Relaxed structures from a DFT study of interstitial Li at the In core of the Lomer edge dislocation in InP (F-43m)

They can include metastable forms and reference structures, such as a clean host or a free molecule. Learned potentials proposed many of the starting structures, and made any amorphous part.

The defect in the dipole's cell (In280LiP280, charge +1), relaxed in r2SCAN:
561
Lattice="20.6708 -20.9767 -2.0937 20.6722 20.9767 2.0832 0 0 16.707" pbc="T T T"
In 20.678 -18.764 0.002
P 18.716 -17.204 -0.005
P 22.823 -17.237 0.002
In 21.259 -12.769 -0.005
In 25.394 -12.785 -0.001
In 17.204 -12.643 -0.004
In 13.13 -12.445 -0.004
P 23.343 -11.257 -0.005
P 27.555 -11.341 -0.007
P 19.28 -11.2 -0.005
P 11.021 -11.094 -0.003
P 15.23 -11.095 -0.004
In 8.952 -6.922 -0.003
In 13.092 -6.915 -0.003
In 17.189 -6.832 -0.004
In 21.202 -6.74 -0.005
In 25.358 -6.732 -0.006
In 33.803 -6.651 -0.009
In 29.583 -6.648 -0.007
P 11.019 -5.533 -0.003
P 6.931 -5.439 -0.003
P 15.111 -5.435 -0.003
P 19.127 -5.229 -0.005
P 23.238 -5.225 -0.006
P 27.417 -5.174 -0.007
P 35.971 -5.176 -0.009
P 31.694 -5.06 -0.008
In 9.684 -1.285 -0.004
In 12.42 -1.236 -0.002
In 5.726 -0.925 -0.002
In 16.334 -0.853 -0.004
In 1.564 -0.773 -0.001
In 20.482 -0.769 -0.005
In 24.689 -0.735 -0.007
In 38.698 -0.739 -0.01
In 28.968 -0.646 -0.008
In 34.416 -0.647 -0.009
P 20.223 -20.211 2.087
In 23.113 -15.77 2.098
In 18.996 -15.74 2.086
P 25.279 -14.312 2.077
P 21.103 -14.242 2.085
P 17.114 -14.077 2.084
In 19.295 -9.752 2.084
In 23.363 -9.754 2.085
In 27.549 -9.79 2.084
In 11.022 -9.691 2.085
In 15.216 -9.691 2.085
P 8.921 -8.324 2.086
P 13.12 -8.321 2.085
P 17.271 -8.253 2.084
P 25.452 -8.254 2.082
P 21.313 -8.218 2.084
P 29.623 -8.204 2.081
In 11.022 -4.133 2.09
In 7.067 -4.035 2.09
In 14.986 -4.021 2.086
In 18.902 -3.767 2.084
In 23.019 -3.739 2.083
In 27.263 -3.661 2.081
In 36.121 -3.664 2.079
In 31.691 -3.509 2.08
P 9.066 -2.581 2.096
P 12.973 -2.584 2.09
P 5.254 -2.294 2.103
P 16.792 -2.283 2.085
P 20.884 -2.222 2.083
P 25.049 -2.207 2.082
P 38.34 -2.208 2.079
P 29.365 -2.115 2.081
P 34.022 -2.115 2.079
In 8.573 2.009 2.116
In 13.566 2 2.088
In 17.842 2.179 2.084
In 22.016 2.212 2.083
In 26.105 2.25 2.082
In 37.274 2.252 2.08
In 29.917 2.76 2.08
In 33.467 2.762 2.081
P 11.041 3.217 2.089
P 6.461 3.606 2.076
P 15.594 3.613 2.084
P 19.86 3.717 2.083
P 23.989 3.766 2.082
P 27.81 4.072 2.081
P 35.573 4.075 2.079
P 31.692 4.475 2.08
In 8.948 8.028 2.093
In 13.104 8.012 2.086
In 17.322 8.172 2.084
In 21.455 8.2 2.083
In 25.509 8.328 2.081
In 29.584 8.529 2.081
P 11.028 9.611 2.086
P 15.163 9.628 2.084
P 19.37 9.713 2.083
P 23.433 9.773 2.082
P 27.483 9.878 2.081
In 25.527 14.135 2.082
In 17.356 14.238 2.084
In 21.512 14.228 2.083
P 19.479 15.749 2.083
P 23.589 15.741 2.082
In 4.128 2.185 2.174
In 20.698 -18.762 4.174
P 22.859 -17.259 4.173
P 18.726 -17.208 4.172
In 21.258 -12.767 4.174
In 25.398 -12.8 4.172
In 17.205 -12.643 4.173
In 13.13 -12.445 4.173
P 23.348 -11.263 4.17
P 27.555 -11.347 4.169
P 19.28 -11.198 4.173
P 11.021 -11.094 4.174
P 15.23 -11.095 4.173
In 8.952 -6.923 4.176
In 13.094 -6.917 4.175
In 17.19 -6.832 4.173
In 21.203 -6.74 4.172
In 25.358 -6.733 4.171
In 33.803 -6.651 4.168
In 29.583 -6.649 4.17
P 11.02 -5.537 4.177
P 6.932 -5.441 4.18
P 15.112 -5.435 4.175
P 19.128 -5.229 4.173
P 23.239 -5.225 4.171
P 27.417 -5.174 4.17
P 35.971 -5.176 4.168
P 31.694 -5.06 4.169
In 9.663 -1.225 4.18
In 12.401 -1.228 4.176
In 5.738 -0.85 4.181
In 16.329 -0.851 4.174
In 1.548 -0.78 4.186
In 20.481 -0.769 4.172
In 24.688 -0.735 4.17
In 38.691 -0.738 4.169
In 28.968 -0.646 4.169
In 34.414 -0.647 4.168
P 7.943 0.622 4.179
P 14.116 0.613 4.177
P 3.747 0.71 4.215
P 18.295 0.735 4.172
P 22.488 0.767 4.171
P 26.702 0.828 4.17
P 36.683 0.829 4.168
P 30.577 1.378 4.169
P 32.81 1.379 4.168
In 11.032 4.81 4.182
In 6.658 5.121 4.194
In 15.397 5.103 4.174
In 19.595 5.191 4.172
In 23.715 5.232 4.171
In 27.697 5.507 4.169
In 35.688 5.51 4.168
In 31.693 5.829 4.169
P 8.924 6.444 4.17
P 13.128 6.445 4.174
P 17.438 6.665 4.172
P 21.606 6.725 4.171
P 25.598 6.895 4.17
P 29.588 7.137 4.169
P 33.797 7.139 4.168
In 11.024 11.174 4.176
In 15.168 11.179 4.173
In 19.352 11.213 4.172
In 23.419 11.217 4.17
In 27.498 11.28 4.17
P 17.265 12.719 4.172
P 25.443 12.72 4.171
P 13.096 12.771 4.174
P 21.401 12.754 4.172
In 19.696 17.234 4.17
In 23.813 17.194 4.173
P 21.842 18.755 4.171
P 20.228 -20.21 6.259
In 23.121 -15.778 6.259
In 18.999 -15.74 6.26
P 25.282 -14.313 6.258
P 21.108 -14.248 6.259
P 17.116 -14.078 6.261
In 19.295 -9.751 6.26
In 23.366 -9.759 6.259
In 27.549 -9.794 6.258
In 11.022 -9.692 6.263
In 15.217 -9.691 6.261
P 8.921 -8.326 6.263
P 13.12 -8.322 6.263
P 17.271 -8.252 6.261
P 25.453 -8.256 6.258
P 21.316 -8.221 6.26
P 29.622 -8.206 6.257
In 11.022 -4.127 6.264
In 7.067 -4.02 6.264
In 14.983 -4.018 6.263
In 18.901 -3.766 6.261
In 23.018 -3.738 6.259
In 27.263 -3.66 6.258
In 36.12 -3.664 6.256
In 31.691 -3.509 6.257
P 9.071 -2.574 6.263
P 12.973 -2.579 6.264
P 5.258 -2.281 6.265
P 16.792 -2.282 6.262
P 20.884 -2.222 6.26
P 25.048 -2.207 6.259
P 38.337 -2.209 6.256
P 29.365 -2.114 6.257
P 34.02 -2.116 6.256
In 8.522 2.013 6.269
In 13.551 2.006 6.263
In 4.212 2.189 6.281
In 17.838 2.179 6.26
In 22.015 2.212 6.259
In 26.105 2.251 6.258
In 37.28 2.252 6.256
In 29.918 2.761 6.257
In 33.469 2.761 6.257
P 11.027 3.209 6.264
P 6.465 3.607 6.263
P 15.59 3.611 6.261
P 19.858 3.716 6.26
P 23.988 3.766 6.259
P 27.81 4.072 6.257
P 35.576 4.074 6.256
P 31.694 4.475 6.257
In 8.944 8.015 6.265
In 13.103 8.012 6.263
In 17.322 8.172 6.261
In 21.455 8.2 6.26
In 25.509 8.328 6.258
In 29.584 8.529 6.258
P 11.023 9.606 6.261
P 15.163 9.628 6.261
P 19.37 9.713 6.26
P 23.433 9.773 6.259
P 27.483 9.878 6.258
In 25.527 14.137 6.26
In 17.357 14.239 6.26
In 21.512 14.23 6.26
P 23.589 15.743 6.263
P 19.479 15.75 6.259
In 20.697 -18.762 8.345
P 22.858 -17.259 8.344
P 18.726 -17.208 8.347
In 21.258 -12.767 8.344
In 25.398 -12.8 8.345
In 17.205 -12.643 8.349
In 13.131 -12.446 8.35
P 23.348 -11.263 8.348
P 27.555 -11.347 8.347
P 19.28 -11.199 8.348
P 15.23 -11.096 8.35
In 17.189 -6.832 8.349
In 21.203 -6.74 8.347
In 25.358 -6.733 8.346
In 33.802 -6.651 8.344
In 29.582 -6.649 8.345
P 19.128 -5.229 8.349
P 23.239 -5.225 8.347
P 27.416 -5.174 8.346
P 35.97 -5.177 8.344
P 31.693 -5.06 8.345
In 9.659 -1.223 8.35
In 16.326 -0.849 8.349
In 20.48 -0.768 8.348
In 24.688 -0.735 8.347
In 38.695 -0.737 8.343
In 28.968 -0.646 8.346
In 34.415 -0.646 8.344
P 14.113 0.614 8.35
P 18.294 0.735 8.348
P 22.487 0.767 8.348
P 26.702 0.828 8.347
P 36.685 0.829 8.343
P 30.578 1.378 8.345
P 32.81 1.379 8.345
In 15.396 5.104 8.349
In 19.595 5.191 8.348
In 23.715 5.232 8.347
In 27.697 5.507 8.346
In 35.689 5.509 8.344
In 31.693 5.829 8.345
P 13.127 6.444 8.35
P 17.437 6.664 8.349
P 21.606 6.725 8.348
P 25.598 6.895 8.346
P 29.588 7.137 8.346
P 33.798 7.138 8.345
In 15.167 11.179 8.349
In 19.352 11.214 8.349
In 23.419 11.218 8.347
In 27.498 11.28 8.347
P 17.264 12.719 8.348
P 25.443 12.719 8.348
P 13.094 12.769 8.35
P 21.401 12.755 8.348
In 23.82 17.208 8.348
P 11.021 -11.096 8.35
In 8.952 -6.92 8.35
In 13.093 -6.916 8.351
P 11.02 -5.535 8.351
P 6.933 -5.436 8.351
P 15.111 -5.434 8.351
In 12.397 -1.226 8.351
In 1.563 -0.768 8.352
In 5.731 -0.848 8.351
P 7.939 0.62 8.35
P 3.756 0.731 8.352
In 11.028 4.809 8.35
In 6.657 5.11 8.352
P 8.923 6.444 8.351
In 11.022 11.17 8.35
In 19.693 17.231 8.35
P 21.831 18.747 8.354
P 20.223 -20.211 10.431
In 23.113 -15.77 10.421
In 18.996 -15.74 10.434
P 25.279 -14.312 10.44
P 21.103 -14.242 10.433
P 17.114 -14.077 10.437
In 19.295 -9.753 10.437
In 23.363 -9.754 10.433
In 27.549 -9.79 10.432
In 11.022 -9.692 10.438
In 15.217 -9.692 10.438
P 8.921 -8.326 10.437
P 13.12 -8.322 10.439
P 17.271 -8.253 10.437
P 25.452 -8.254 10.434
P 21.314 -8.219 10.436
P 29.623 -8.204 10.434
In 11.022 -4.127 10.438
In 7.067 -4.02 10.437
In 14.983 -4.018 10.438
In 18.902 -3.767 10.437
In 23.018 -3.739 10.435
In 27.263 -3.661 10.434
In 36.119 -3.664 10.432
In 31.691 -3.509 10.433
P 9.071 -2.574 10.437
P 12.973 -2.579 10.439
P 5.258 -2.281 10.438
P 16.792 -2.282 10.436
P 20.884 -2.222 10.436
P 25.048 -2.207 10.435
P 38.337 -2.21 10.431
P 29.365 -2.115 10.434
P 34.02 -2.116 10.432
In 8.522 2.013 10.432
In 13.551 2.006 10.436
In 4.212 2.189 10.424
In 17.838 2.179 10.436
In 22.015 2.212 10.436
In 26.105 2.251 10.435
In 37.28 2.252 10.431
In 29.918 2.761 10.434
In 33.469 2.761 10.433
P 11.027 3.209 10.437
P 6.465 3.607 10.441
P 15.59 3.611 10.437
P 19.858 3.716 10.437
P 23.988 3.766 10.436
P 27.811 4.072 10.434
P 35.576 4.074 10.433
P 31.694 4.475 10.434
In 8.944 8.015 10.437
In 13.103 8.012 10.437
In 17.321 8.172 10.437
In 21.454 8.2 10.436
In 25.508 8.328 10.435
In 29.584 8.529 10.434
P 11.023 9.606 10.44
P 15.163 9.629 10.438
P 19.369 9.713 10.437
P 23.432 9.772 10.435
P 27.483 9.877 10.434
In 25.528 14.141 10.435
In 17.355 14.237 10.437
In 21.514 14.233 10.436
P 19.476 15.746 10.437
P 23.591 15.747 10.435
In 20.678 -18.764 12.517
P 18.716 -17.204 12.524
P 22.824 -17.238 12.516
In 21.258 -12.769 12.524
In 25.394 -12.785 12.518
In 17.204 -12.643 12.526
In 13.13 -12.445 12.527
P 23.343 -11.257 12.523
P 27.555 -11.341 12.522
P 19.28 -11.2 12.526
P 11.021 -11.094 12.527
P 15.23 -11.095 12.527
In 8.952 -6.923 12.525
In 13.094 -6.917 12.527
In 17.19 -6.832 12.526
In 21.202 -6.74 12.524
In 25.358 -6.733 12.523
In 33.803 -6.651 12.521
In 29.583 -6.648 12.522
P 11.02 -5.537 12.524
P 6.932 -5.441 12.522
P 15.112 -5.435 12.526
P 19.127 -5.229 12.525
P 23.239 -5.225 12.524
P 27.417 -5.174 12.523
P 35.971 -5.176 12.521
P 31.694 -5.059 12.522
In 9.663 -1.224 12.52
In 12.401 -1.228 12.527
In 5.738 -0.851 12.522
In 16.33 -0.851 12.524
In 1.547 -0.78 12.519
In 20.481 -0.769 12.525
In 24.688 -0.735 12.524
In 38.691 -0.738 12.518
In 28.968 -0.646 12.522
In 34.414 -0.647 12.521
P 7.943 0.621 12.521
P 14.116 0.613 12.523
P 3.746 0.71 12.49
P 18.295 0.735 12.524
P 22.488 0.767 12.524
P 26.702 0.828 12.524
P 36.683 0.829 12.519
P 30.577 1.378 12.522
P 32.81 1.379 12.522
In 11.032 4.81 12.518
In 6.658 5.121 12.51
In 15.397 5.103 12.523
In 19.595 5.191 12.525
In 23.715 5.232 12.524
In 27.697 5.507 12.523
In 35.688 5.51 12.521
In 31.693 5.829 12.522
P 8.924 6.445 12.531
P 13.128 6.445 12.525
P 17.438 6.665 12.525
P 21.606 6.725 12.525
P 25.598 6.895 12.523
P 29.588 7.137 12.523
P 33.797 7.139 12.522
In 11.024 11.174 12.525
In 15.168 11.179 12.526
In 19.352 11.214 12.525
In 23.419 11.218 12.523
In 27.498 11.28 12.522
P 17.264 12.719 12.527
P 25.443 12.719 12.521
P 13.095 12.771 12.526
P 21.401 12.755 12.523
In 19.693 17.231 12.523
In 23.819 17.208 12.522
P 21.831 18.747 12.518
In 4.128 2.184 14.529
P 20.24 -20.205 14.613
In 23.12 -15.776 14.612
In 18.997 -15.74 14.613
P 25.268 -14.292 14.612
P 21.108 -14.247 14.613
P 17.115 -14.077 14.614
In 19.295 -9.752 14.614
In 23.363 -9.754 14.612
In 27.549 -9.788 14.611
In 11.022 -9.692 14.616
In 15.216 -9.691 14.615
P 8.921 -8.325 14.615
P 13.12 -8.321 14.616
P 17.271 -8.253 14.614
P 25.452 -8.253 14.612
P 21.313 -8.218 14.613
P 29.623 -8.203 14.611
In 11.022 -4.133 14.611
In 7.066 -4.035 14.611
In 14.986 -4.021 14.615
In 18.902 -3.767 14.614
In 23.018 -3.739 14.612
In 27.263 -3.661 14.611
In 36.121 -3.664 14.61
In 31.691 -3.509 14.61
P 9.065 -2.581 14.603
P 12.974 -2.584 14.612
P 5.253 -2.294 14.6
P 16.792 -2.283 14.613
P 20.884 -2.222 14.613
P 25.049 -2.207 14.612
P 38.34 -2.208 14.608
P 29.365 -2.115 14.611
P 34.022 -2.115 14.61
In 8.571 2.01 14.585
In 13.565 2 14.611
In 17.842 2.179 14.613
In 22.016 2.212 14.613
In 26.105 2.25 14.612
In 37.274 2.251 14.607
In 29.917 2.76 14.611
In 33.467 2.762 14.61
P 11.041 3.217 14.612
P 6.46 3.607 14.628
P 15.594 3.614 14.613
P 19.86 3.717 14.613
P 23.989 3.766 14.613
P 27.81 4.072 14.611
P 35.573 4.075 14.61
P 31.692 4.475 14.611
In 8.948 8.028 14.609
In 13.104 8.012 14.614
In 17.322 8.172 14.613
In 21.455 8.2 14.613
In 25.508 8.328 14.611
In 29.584 8.529 14.611
P 11.028 9.611 14.614
P 15.163 9.628 14.615
P 19.37 9.713 14.613
P 23.433 9.773 14.612
P 27.483 9.878 14.611
In 25.527 14.137 14.61
In 17.357 14.239 14.615
In 21.512 14.23 14.612
P 23.589 15.743 14.607
P 19.479 15.75 14.614
P 7.986 0.601 16.704
P 14.12 0.615 16.703
P 18.297 0.736 16.702
P 3.814 0.771 16.706
P 22.488 0.767 16.701
P 26.702 0.828 16.701
P 36.69 0.828 16.697
P 30.578 1.377 16.699
P 32.811 1.379 16.699
Li 6.147 2.175 16.705
In 11.036 4.809 16.704
In 15.398 5.104 16.702
In 6.669 5.19 16.706
In 19.595 5.191 16.702
In 23.715 5.232 16.701
In 27.697 5.507 16.699
In 35.688 5.51 16.698
In 31.693 5.829 16.699
P 13.129 6.445 16.703
P 8.941 6.464 16.704
P 17.438 6.665 16.702
P 21.606 6.726 16.701
P 25.598 6.895 16.7
P 29.588 7.137 16.699
P 33.798 7.139 16.698
In 11.024 11.175 16.704
In 15.168 11.179 16.703
In 19.352 11.213 16.702
In 23.419 11.217 16.7
In 27.498 11.28 16.699
P 17.265 12.719 16.703
P 25.443 12.72 16.699
P 13.096 12.771 16.703
P 21.401 12.754 16.7
In 19.696 17.234 16.704
In 23.813 17.194 16.697
P 21.842 18.755 16.7
